Relaxed structures: Pnma SrZnO2(001) on P63/mmc WSe2(0001)

1 cell of SrZnO2(001) on 2 of WSe2(0001), with [010] along [11-20]; the film is strained by −1.0% and −1.3% in the plane and +0.7% along its normal. The learned potential PET-MAD placed the film on the substrate, for up to three pairs of terminations. DFT then relaxed up to 6 Å on each side of the interface, with the rest of the substrate held and the rest of the film rigid, and the same atoms of each slab alone.

The interface (16 O, 16 Se, 8 Sr, 8 W and 8 Zn atoms), relaxed in r2SCAN+rVV10:
56
Lattice="3.2993 0 0 0 5.7146 0 0 0 60.48" pbc="T T F"
Se 1.656 0.946 6.781
Se 0.006 3.803 6.781
W 0.004 1.898 8.445
W 1.653 4.755 8.445
Se 1.653 0.945 10.105
Se 0.004 3.803 10.105
Se 0 1.905 13.421
Se 1.65 4.762 13.421
W 1.65 0.952 15.087
W 0 3.81 15.087
Se 0 1.905 16.754
Se 1.65 4.762 16.754
Se 1.65 0.952 19.963
Se 0 3.81 19.963
W 0 1.905 21.629
W 1.65 4.762 21.629
Se 1.65 0.952 23.295
Se 0 3.81 23.295
Se 3.289 1.951 26.579
Se 1.64 4.785 26.598
W 1.64 0.991 28.235
W 3.29 3.839 28.274
Se 3.289 1.917 29.911
Se 1.64 4.816 29.925
O 1.635 2.943 32.271
Zn 3.284 3.396 33.033
Sr 1.633 0.663 33.182
O 3.283 4.888 34.308
O 3.284 1.952 34.587
Sr 1.634 3.442 35.77
Zn 3.283 0.513 35.861
O 1.634 0.118 36.847
O 3.283 3.058 37.728
Zn 1.633 2.743 38.755
Sr 3.283 5.547 38.775
O 1.633 1.306 40.057
O 1.633 4.162 40.199
Sr 3.283 2.688 41.48
Zn 1.633 5.6 41.5
O 3.283 0.205 42.528
O 1.634 3.009 43.423
Sr 1.635 0.523 44.471
Zn 3.284 3.325 44.451
O 3.284 4.764 45.747
O 3.284 1.909 45.9
Zn 3.284 0.467 47.195
Sr 1.634 3.382 47.177
O 1.634 0.148 48.224
O 3.284 3.079 49.097
Zn 1.634 2.691 50.087
Sr 3.282 5.466 50.203
O 1.632 1.244 51.35
O 1.63 4.026 51.647
Sr 3.282 2.502 52.731
Zn 1.635 5.5 52.966
O 3.284 0.244 53.702

The strained slab of Pnma SrZnO2(001) alone (16 O, 8 Sr and 8 Zn atoms), relaxed in r2SCAN+rVV10:
32
Lattice="3.2993 0 0 0 5.7146 0 0 0 34.56" pbc="T T F"
O 1.634 2.939 6.553
Zn 3.283 3.415 7.287
Sr 1.633 0.7 7.526
O 3.282 4.894 8.604
O 3.283 1.958 8.909
Sr 1.633 3.452 10.061
Zn 3.283 0.515 10.175
O 1.633 0.108 11.156
O 3.282 3.043 12.032
Zn 1.632 2.728 13.06
Sr 3.282 5.532 13.079
O 1.632 1.292 14.361
O 1.631 4.147 14.503
Sr 3.282 2.673 15.784
Zn 1.632 5.585 15.804
O 3.282 0.19 16.832
O 1.633 2.994 17.727
Sr 1.633 0.509 18.775
Zn 3.282 3.31 18.755
O 3.283 4.75 20.051
O 3.283 1.894 20.204
Zn 3.283 0.453 21.499
Sr 1.633 3.367 21.481
O 1.633 0.133 22.528
O 3.283 3.064 23.401
Zn 1.633 2.676 24.391
Sr 3.281 5.451 24.507
O 1.631 1.23 25.654
O 1.629 4.012 25.951
Sr 3.281 2.487 27.035
Zn 1.634 5.485 27.27
O 3.283 0.23 28.006
